Relaxed crystal structures

Zr2TlC (R-3m), relaxed in r2SCAN:
{"group": "R-3m", "cell": {"a": 3.379, "c": 22.439}, "sites": [["C", "3a", 0, 0, 0], ["Tl", "3b", 0, 0, 0.5], ["Zr", "6c", 0, 0, 0.2785]]}

Zr2CTe (R-3m), relaxed in PBEsol:
{"group": "R-3m", "cell": {"a": 3.518, "c": 19.979}, "sites": [["C", "3a", 0, 0, 0], ["Te", "3b", 0, 0, 0.5], ["Zr", "6c", 0, 0, 0.2755]]}

Zr2CdC (R-3m), relaxed in PBEsol:
{"group": "R-3m", "cell": {"a": 3.3, "c": 22.482}, "sites": [["C", "3a", 0, 0, 0], ["Cd", "3b", 0, 0, 0.5], ["Zr", "6c", 0, 0, 0.2781]]}

Hf2InC (R-3m), relaxed in r2SCAN:
{"group": "R-3m", "cell": {"a": 3.314, "c": 22.169}, "sites": [["C", "3a", 0, 0, 0], ["In", "3b", 0, 0, 0.5], ["Hf", "6c", 0, 0, 0.2784]]}

Lu2SnC (R-3m), relaxed in r2SCAN:
{"group": "R-3m", "cell": {"a": 3.521, "c": 22.927}, "sites": [["C", "3a", 0, 0, 0], ["Sn", "3b", 0, 0, 0.5], ["Lu", "6c", 0, 0, 0.2772]]}

Lu2SnC (R-3m), relaxed in PBEsol:
{"group": "R-3m", "cell": {"a": 3.476, "c": 22.875}, "sites": [["C", "3a", 0, 0, 0], ["Sn", "3b", 0, 0, 0.5], ["Lu", "6c", 0, 0, 0.2773]]}

Ti2GaC (R-3m), relaxed in PBEsol:
{"group": "R-3m", "cell": {"a": 3.044, "c": 19.919}, "sites": [["C", "3a", 0, 0, 0], ["Ga", "3b", 0, 0, 0.5], ["Ti", "6c", 0, 0, 0.2762]]}

Sc2PbC (R-3m), relaxed in PBEsol:
{"group": "R-3m", "cell": {"a": 3.366, "c": 22.432}, "sites": [["C", "3a", 0, 0, 0], ["Pb", "3b", 0, 0, 0.5], ["Sc", "6c", 0, 0, 0.2803]]}
